Relaxed crystal structures

PTeO5 (Pnma), relaxed in r2SCAN:
{"group": "Pnma", "cell": {"a": 7.483, "b": 6.541, "c": 7.412}, "sites": [["P", "4c", 0.1275, 0.25, 0.1324], ["Te", "4c", 0.3711, 0.25, 0.7487], ["O", "4c", 0.1205, 0.25, 0.6752], ["O", "4c", 0.2966, 0.25, 0.0135], ["O", "4c", 0.4539, 0.25, 0.4792], ["O", "8d", 0.1301, 0.0645, 0.2588]]}

Pd5CdP (P4/mmm), relaxed in r2SCAN:
{"group": "P4/mmm", "cell": {"a": 3.939, "c": 6.992}, "sites": [["Pd", "1a", 0, 0, 0], ["Pd", "4i", 0, 0.5, 0.3006], ["Cd", "1c", 0.5, 0.5, 0], ["P", "1b", 0, 0, 0.5]]}

MgPd5P (P4/mmm), relaxed in r2SCAN:
{"group": "P4/mmm", "cell": {"a": 3.908, "c": 6.907}, "sites": [["Mg", "1a", 0, 0, 0], ["Pd", "1c", 0.5, 0.5, 0], ["Pd", "4i", 0, 0.5, 0.2963], ["P", "1d", 0.5, 0.5, 0.5]]}

RePO5 (C2/c), relaxed in r2SCAN:
{"group": "C2/c", "cell": {"a": 12.209, "b": 12.756, "c": 5.248, "beta": 90.11}, "sites": [["Re", "8f", 0.149, 0.0974, 0.2531], ["P", "8f", 0.1186, 0.2719, 0.7722], ["O", "4e", 0, 0.0798, 0.25], ["O", "4e", 0, 0.6766, 0.25], ["O", "8f", 0.1299, 0.2301, 0.0418], ["O", "8f", 0.1292, 0.1895, 0.57], ["O", "8f", 0.1681, 0.015, 0.9715], ["O", "8f", 0.1929, 0.3661, 0.7303]]}
